Relaxed structures from a DFT study of these cases:
- Ga in place of one Si atom in the top plane of the Si-terminated Mo3Si(110) surface
- Ga in place of one Si atom 3.2 Å below the Si-terminated Mo3Si(110) surface

They can include metastable forms, forms that only their symmetry keeps from distorting, and reference structures, such as a clean host or a free molecule. Many lattices were held, and may come from another functional. Learned potentials proposed many of the starting structures, and made any amorphous part.

A slab (1 Ga, 36 Mo and 15 Si atoms), relaxed in rev-vdW-DF2 with the first 16 atoms held:
52
Lattice="8.4742 0 0 -2.8247 7.9895 0 0 0 23.9" pbc="T T F"
Si 0 0 5.5
Si 4.237 0 5.5
Si -1.412 3.995 5.5
Si 2.825 3.995 5.5
Mo 6.356 1.498 6.365
Mo 0.706 2.497 6.365
Mo 0.706 5.493 6.365
Mo 3.531 6.491 6.365
Mo 2.119 0 7.23
Mo 3.531 1.997 7.23
Mo 4.943 3.995 7.23
Mo -2.119 5.992 7.23
Mo 7.768 0.499 8.095
Mo -0.706 3.495 8.095
Mo 2.119 4.494 8.095
Mo 2.119 7.49 8.095
Si 1.409 1.999 8.933
Si 5.651 1.996 8.931
Si 0.001 5.991 8.93
Si 4.234 5.995 8.933
Mo 3.511 0.514 9.831
Mo 3.552 3.48 9.837
Mo 6.335 4.508 9.831
Mo -2.1 7.477 9.831
Mo 6.353 0.004 10.674
Mo 7.764 1.998 10.675
Mo 0.706 3.995 10.663
Mo 2.118 5.992 10.663
Mo 2.111 1.502 11.549
Mo 4.937 5.498 11.549
Mo -0.7 6.487 11.548
Mo 4.953 2.49 11.558
Si 4.23 0.003 12.415
Si 8.473 0.001 12.416
Si 2.826 3.994 12.411
Si 7.057 4 12.415
Mo 6.431 1.445 13.302
Mo 0.621 2.554 13.264
Mo 0.788 5.435 13.268
Mo 3.448 6.553 13.264
Mo 2.116 0.005 14.111
Mo 3.523 2.005 14.104
Mo 4.933 4 14.104
Mo 6.35 5.993 14.111
Mo 7.839 0.449 15.069
Mo -0.751 3.56 15.056
Mo 2.186 4.447 15.079
Mo 2.043 7.511 15.056
Si 1.352 2.046 15.643
Si 0.051 5.956 15.642
Si 4.171 6.033 15.643
Ga 5.681 1.975 15.81

A slab (1 Ga, 36 Mo and 15 Si atoms), relaxed in rev-vdW-DF2 with the first 16 atoms held:
52
Lattice="8.4742 0 0 -2.8247 7.9895 0 0 0 23.9" pbc="T T F"
Si 0 0 5.5
Si 4.237 0 5.5
Si -1.412 3.995 5.5
Si 2.825 3.995 5.5
Mo 6.356 1.498 6.365
Mo 0.706 2.497 6.365
Mo 0.706 5.493 6.365
Mo 3.531 6.491 6.365
Mo 2.119 0 7.23
Mo 3.531 1.997 7.23
Mo 4.943 3.995 7.23
Mo -2.119 5.992 7.23
Mo 7.768 0.499 8.095
Mo -0.706 3.495 8.095
Mo 2.119 4.494 8.095
Mo 2.119 7.49 8.095
Si 1.409 1.998 8.935
Si 5.65 1.997 8.931
Si 0.002 5.99 8.935
Si 4.235 5.995 8.935
Mo 3.512 0.516 9.834
Mo 3.551 3.481 9.833
Mo 6.333 4.506 9.834
Mo -2.09 7.47 9.819
Mo 6.343 0.006 10.66
Mo 7.759 2.008 10.661
Mo 0.708 3.994 10.669
Mo 2.12 5.991 10.669
Mo 2.128 1.514 11.554
Mo 4.947 2.494 11.559
Mo 4.931 5.478 11.554
Mo -0.693 6.482 11.551
Si 4.234 0.001 12.422
Si 2.827 3.993 12.422
Si 7.06 3.997 12.422
Ga -2.82 7.986 12.424
Mo 6.42 1.452 13.29
Mo 0.627 2.566 13.283
Mo 0.788 5.435 13.279
Mo 3.439 6.543 13.282
Mo 3.529 1.997 14.127
Mo 4.943 3.997 14.128
Mo -2.106 5.979 14.144
Mo -0.69 7.982 14.144
Mo 7.822 0.462 15.113
Mo -0.767 3.538 15.095
Mo 2.184 4.448 15.09
Mo 2.059 7.535 15.095
Si 1.35 2.036 15.657
Si 5.71 1.955 15.666
Si 0.068 5.945 15.662
Si 4.181 6.039 15.657
